Relaxed structures from a DFT study of Si on As's site next to a vacancy of Ga in GaAs (F-43m)

They can include metastable forms, forms that only their symmetry keeps from distorting, and reference structures, such as a clean host or a free molecule. Many lattices were held, and may come from another functional. Learned potentials proposed many of the starting structures, and made any amorphous part.

A supercell with the defect (107 As, 107 Ga and 1 Si atoms, charge -2), relaxed in r2SCAN:
215
Lattice="0 0 -17.0037 17.0042 0 0 0 -17.0043 0" pbc="T T T"
Ga 0.011 -16.976 -16.976
Ga 5.671 -17.002 -17.002
Ga 11.348 -16.992 -16.992
Ga 2.838 -14.172 -16.996
Ga 8.513 -14.164 -16.995
Ga 14.201 -14.139 -16.963
Ga 0.01 -11.328 -16.972
Ga 5.666 -11.34 -17
Ga 11.362 -11.323 -16.978
Ga 2.818 -8.519 -16.983
Ga 14.168 -8.499 -16.992
Ga 11.34 -5.665 -17
Ga 17 -5.673 -16.997
Ga 8.506 -2.831 -17.001
Ga 14.176 -2.823 -16.993
As 7.092 -15.586 -15.586
As 12.766 -15.574 -15.574
As 4.254 -12.754 -15.591
As 9.934 -12.75 -15.576
As 1.418 -9.919 -15.553
As 7.092 -9.92 -15.592
As 12.789 -9.924 -15.551
As 4.251 -7.085 -15.589
As 9.919 -7.084 -15.588
As 15.59 -7.087 -15.586
As 7.085 -4.251 -15.589
As 1.416 -4.245 -15.591
As 12.756 -4.245 -15.584
As 4.251 -1.417 -15.589
As 9.924 -1.412 -15.585
As 15.591 -1.401 -15.575
As 1.413 -15.547 -15.55
As 15.61 -12.727 -15.531
Ga 2.837 -16.993 -14.172
Ga 8.513 -16.996 -14.165
Ga 5.663 -14.172 -14.172
Ga 8.508 -11.334 -14.163
Ga 5.672 -8.508 -14.176
Ga 11.348 -8.499 -14.172
Ga 2.826 -5.667 -14.174
Ga 8.506 -5.666 -14.169
Ga 14.17 -5.676 -14.17
Ga 0.002 -2.829 -14.162
Ga 5.67 -2.832 -14.169
Ga 11.347 -2.823 -14.164
Ga 14.202 -16.96 -14.138
Ga 11.377 -14.139 -14.139
Ga 0.09 -14.05 -14.054
Ga 2.789 -11.419 -14.126
Ga 14.282 -11.241 -14.058
Ga 16.916 -8.562 -14.116
As 4.251 -15.587 -12.753
As 7.083 -12.752 -12.753
As 4.259 -9.937 -12.799
As 9.928 -9.92 -12.751
As 1.396 -7.082 -12.797
As 7.087 -7.086 -12.756
As 12.754 -7.087 -12.75
As 4.249 -4.25 -12.756
As 15.588 -4.253 -12.752
As 9.924 -4.247 -12.753
As 1.416 -1.407 -12.751
As 7.089 -1.414 -12.753
As 9.933 -15.576 -12.75
As 15.613 -15.526 -12.727
As 12.809 -12.727 -12.73
As 12.765 -1.401 -12.749
As 1.329 -12.546 -12.559
As 15.787 -10.03 -12.553
Ga 2.784 -14.115 -11.421
Ga 2.76 -8.58 -11.417
Ga 14.224 -8.562 -11.424
Ga 0.01 -16.97 -11.326
Ga 5.664 -16.999 -11.341
Ga 11.364 -16.976 -11.325
Ga 8.507 -14.164 -11.334
Ga 5.65 -11.335 -11.336
Ga 11.368 -11.328 -11.326
Ga 8.507 -8.506 -11.338
Ga 0 -5.69 -11.336
Ga 5.647 -5.689 -11.342
Ga 11.342 -5.673 -11.34
Ga 2.83 -2.83 -11.339
Ga 8.503 -2.833 -11.34
Ga 14.178 -2.83 -11.334
Ga 14.286 -14.05 -11.245
As 15.781 -12.546 -10.007
As 4.204 -7.132 -9.953
As 7.09 -15.591 -9.92
As 1.416 -15.545 -9.92
As 12.79 -15.547 -9.923
As 4.256 -12.79 -9.937
As 9.926 -12.75 -9.92
Si 1.453 -9.887 -9.883
As 7.084 -9.922 -9.923
As 12.787 -9.919 -9.918
As 9.923 -7.088 -9.919
As 15.543 -7.082 -9.94
As 1.412 -4.252 -9.924
As 7.075 -4.26 -9.924
As 12.749 -4.245 -9.92
As 4.247 -1.412 -9.919
As 9.925 -1.411 -9.921
As 15.589 -1.407 -9.92
Ga 16.919 -14.116 -8.552
Ga 2.77 -11.403 -8.566
Ga 16.923 -8.58 -8.576
Ga 2.815 -16.98 -8.521
Ga 14.168 -16.993 -8.499
Ga 5.669 -14.173 -8.51
Ga 11.344 -14.172 -8.498
Ga 14.214 -11.419 -8.547
Ga 8.505 -11.338 -8.506
Ga 5.641 -8.518 -8.518
Ga 11.357 -8.519 -8.518
Ga 2.814 -5.699 -8.522
Ga 8.496 -5.677 -8.508
Ga 14.166 -5.668 -8.51
Ga 5.656 -2.841 -8.509
Ga 11.333 -2.833 -8.504
Ga 17.002 -2.83 -8.506
Ga 8.502 -0.003 -8.504
As 4.25 -15.588 -7.087
As 9.917 -15.59 -7.085
As 15.587 -15.587 -7.085
As 1.399 -12.79 -7.081
As 7.085 -12.755 -7.087
As 12.749 -12.754 -7.082
As 4.212 -9.95 -7.124
As 9.922 -9.918 -7.088
As 15.541 -9.937 -7.077
As 1.383 -7.132 -7.133
As 7.071 -7.095 -7.095
As 12.751 -7.085 -7.085
As 4.237 -4.27 -7.099
As 9.914 -4.254 -7.087
As 15.584 -4.25 -7.087
As 1.416 -1.412 -7.089
As 7.08 -1.423 -7.088
As 12.751 -1.417 -7.085
Ga 11.338 -17.002 -5.665
Ga 16.999 -16.999 -5.672
Ga 2.826 -14.173 -5.667
Ga 8.504 -14.169 -5.667
Ga 14.168 -14.172 -5.673
Ga 0 -11.336 -5.687
Ga 5.651 -11.339 -5.685
Ga 11.34 -11.34 -5.67
Ga 2.818 -8.518 -5.696
Ga 8.496 -8.508 -5.676
Ga 14.165 -8.508 -5.664
Ga 5.66 -5.675 -5.676
Ga 11.336 -5.672 -5.672
Ga 16.998 -5.689 -5.689
Ga 2.827 -2.841 -5.68
Ga 8.499 -2.836 -5.671
Ga 14.171 -2.832 -5.666
Ga 5.663 0 -5.673
As 7.085 -15.589 -4.252
As 4.249 -12.755 -4.251
As 15.588 -12.752 -4.253
As 1.413 -9.922 -4.253
As 7.078 -9.923 -4.258
As 4.241 -7.095 -4.265
As 9.914 -7.087 -4.254
As 1.412 -4.26 -4.261
As 7.081 -4.255 -4.255
As 12.751 -4.251 -4.251
As 4.248 -1.423 -4.256
As 9.918 -1.417 -4.25
As 1.416 -15.591 -4.246
As 12.754 -15.586 -4.244
As 9.921 -12.754 -4.247
As 12.748 -9.92 -4.244
As 15.584 -7.086 -4.249
As 15.587 -1.414 -4.247
Ga 8.505 -17.001 -2.831
Ga 14.175 -16.996 -2.823
Ga 0.002 -14.164 -2.83
Ga 5.669 -14.169 -2.833
Ga 11.345 -14.164 -2.823
Ga 2.83 -11.338 -2.831
Ga 8.504 -11.336 -2.832
Ga 14.177 -11.334 -2.828
Ga 5.66 -8.508 -2.84
Ga 11.333 -8.503 -2.831
Ga 17.002 -8.506 -2.83
Ga 2.827 -5.677 -2.84
Ga 8.5 -5.67 -2.836
Ga 14.171 -5.666 -2.83
Ga 5.666 -2.836 -2.837
Ga 11.339 -2.831 -2.831
Ga 17 -2.833 -2.833
Ga 2.832 -0.003 -2.834
As 4.251 -15.59 -1.419
As 9.924 -15.585 -1.412
As 15.59 -15.576 -1.403
As 1.416 -12.75 -1.41
As 7.089 -12.754 -1.415
As 12.764 -12.75 -1.403
As 4.248 -9.919 -1.414
As 9.926 -9.922 -1.41
As 15.59 -9.92 -1.408
As 1.417 -7.088 -1.414
As 7.082 -7.087 -1.422
As 12.752 -7.084 -1.417
As 4.249 -4.254 -1.422
As 9.919 -4.25 -1.418
As 15.588 -4.247 -1.412
As 1.414 -1.411 -1.411
As 7.086 -1.418 -1.418
As 12.755 -1.412 -1.412
Ga 8.505 -8.503 -0.003
Ga 5.664 -5.672 -0.001
Ga 2.832 -2.833 -0.003
